Relaxed crystal structures

Tl4OF2 (I-42d), relaxed in r2SCAN+rVV10:
{"group": "I-42d", "cell": {"a": 9.222, "c": 7.686}, "sites": [["Tl", "16e", 0.0273, 0.2255, 0.8579], ["F", "8d", 0.1957, 0.25, 0.125], ["O", "4a", 0, 0, 0]]}

Hg4OF2 (I-42d), relaxed in r2SCAN+rVV10:
{"group": "I-42d", "cell": {"a": 9.413, "c": 6.371}, "sites": [["Hg", "16e", 0.0257, 0.1782, 0.7926], ["F", "8d", 0.1343, 0.25, 0.125], ["O", "4a", 0, 0, 0]]}

Hg4OF2 (Fdd2), relaxed in r2SCAN+rVV10:
{"group": "Fdd2", "cell": {"a": 11.566, "b": 15.014, "c": 6.256}, "sites": [["Hg", "16b", 0.0608, 0.0935, 0], ["Hg", "16b", 0.1154, 0.1794, 0.6648], ["O", "8a", 0, 0, 0.2372], ["F", "16b", 0.0404, 0.1937, 0.3122]]}

Au4OF2 (I-42d), relaxed in r2SCAN+rVV10:
{"group": "I-42d", "cell": {"a": 10.056, "c": 4.586}, "sites": [["Au", "16e", 0.0821, 0.133, 0.2972], ["F", "8d", 0.3327, 0.25, 0.125], ["O", "4a", 0, 0, 0]]}

Hg4OF2 (Cc), relaxed in r2SCAN+rVV10:
{"group": "Cc", "cell": {"a": 6.182, "b": 15.441, "c": 6.256, "beta": 118.8}, "sites": [["Hg", "4a", 0, 0.0405, 0], ["Hg", "4a", 0.1161, 0.4445, 0.8226], ["Hg", "4a", 0.2733, 0.2294, 0.9196], ["Hg", "4a", 0.2811, 0.189, 0.5238], ["O", "4a", 0.2874, 0.1358, 0.2149], ["F", "4a", 0.2605, 0.3168, 0.2086], ["F", "4a", 0.3244, 0.044, 0.8638]]}

Hg4OF2 (Cc), relaxed in r2SCAN+rVV10:
{"group": "Cc", "cell": {"a": 6.216, "b": 15.287, "c": 6.478, "beta": 113.5}, "sites": [["Hg", "4a", 0, 0.0153, 0], ["Hg", "4a", 0.0659, 0.3147, 0.5837], ["Hg", "4a", 0.3336, 0.2858, 0.2292], ["Hg", "4a", 0.3977, 0.0606, 0.6219], ["O", "4a", 0.2249, 0.391, 0.4005], ["F", "4a", 0.157, 0.4241, 0.937], ["F", "4a", 0.4081, 0.223, 0.6204]]}
